Relaxed crystal structures

RaBaH3 (P21/m), relaxed in r2SCAN:
{"group": "P2_1/m", "cell": {"a": 7.097, "b": 4.36, "c": 7.966, "beta": 92.28}, "sites": [["Ba", "2e", 0.2412, 0.25, 0.094], ["Ra", "2e", 0.725, 0.25, 0.3884], ["H", "2e", 0.3444, 0.25, 0.4173], ["H", "2e", 0.8619, 0.25, 0.0728], ["H", "2e", 0.4771, 0.25, 0.8203]]}

BaSrH3 (P-6m2), relaxed in r2SCAN:
{"group": "P-6m2", "cell": {"a": 4.174, "c": 6.217}, "sites": [["Ba", "1a", 0, 0, 0], ["Sr", "1d", "1/3", "2/3", 0.5], ["H", "1b", 0, 0, 0.5], ["H", "2i", "2/3", "1/3", 0.2506]]}

BaSrH3 (P3m1), relaxed in r2SCAN:
{"group": "P3m1", "cell": {"a": 4.233, "c": 6.466}, "sites": [["Sr", "1b", "1/3", "2/3", 0.245], ["Ba", "1c", "2/3", "1/3", 0.7345], ["H", "1b", "1/3", "2/3", 0.6183], ["H", "1c", "2/3", "1/3", 0.3023], ["H", "1a", 0, 0, 0.0016]]}

BaAcH3 (P3m1), relaxed in r2SCAN:
{"group": "P3m1", "cell": {"a": 4.248, "c": 6.603}, "sites": [["Ac", "1b", "1/3", "2/3", 0.245], ["Ba", "1c", "2/3", "1/3", 0.7229], ["H", "1b", "1/3", "2/3", 0.6197], ["H", "1c", "2/3", "1/3", 0.3139], ["H", "1a", 0, 0, 0.027]]}

LaAgH3 (Pm-3m), relaxed in r2SCAN:
{"group": "Pm-3m", "cell": {"a": 3.937}, "sites": [["La", "1a", 0, 0, 0], ["Ag", "1b", 0.5, 0.5, 0.5], ["H", "3c", 0, 0.5, 0.5]]}
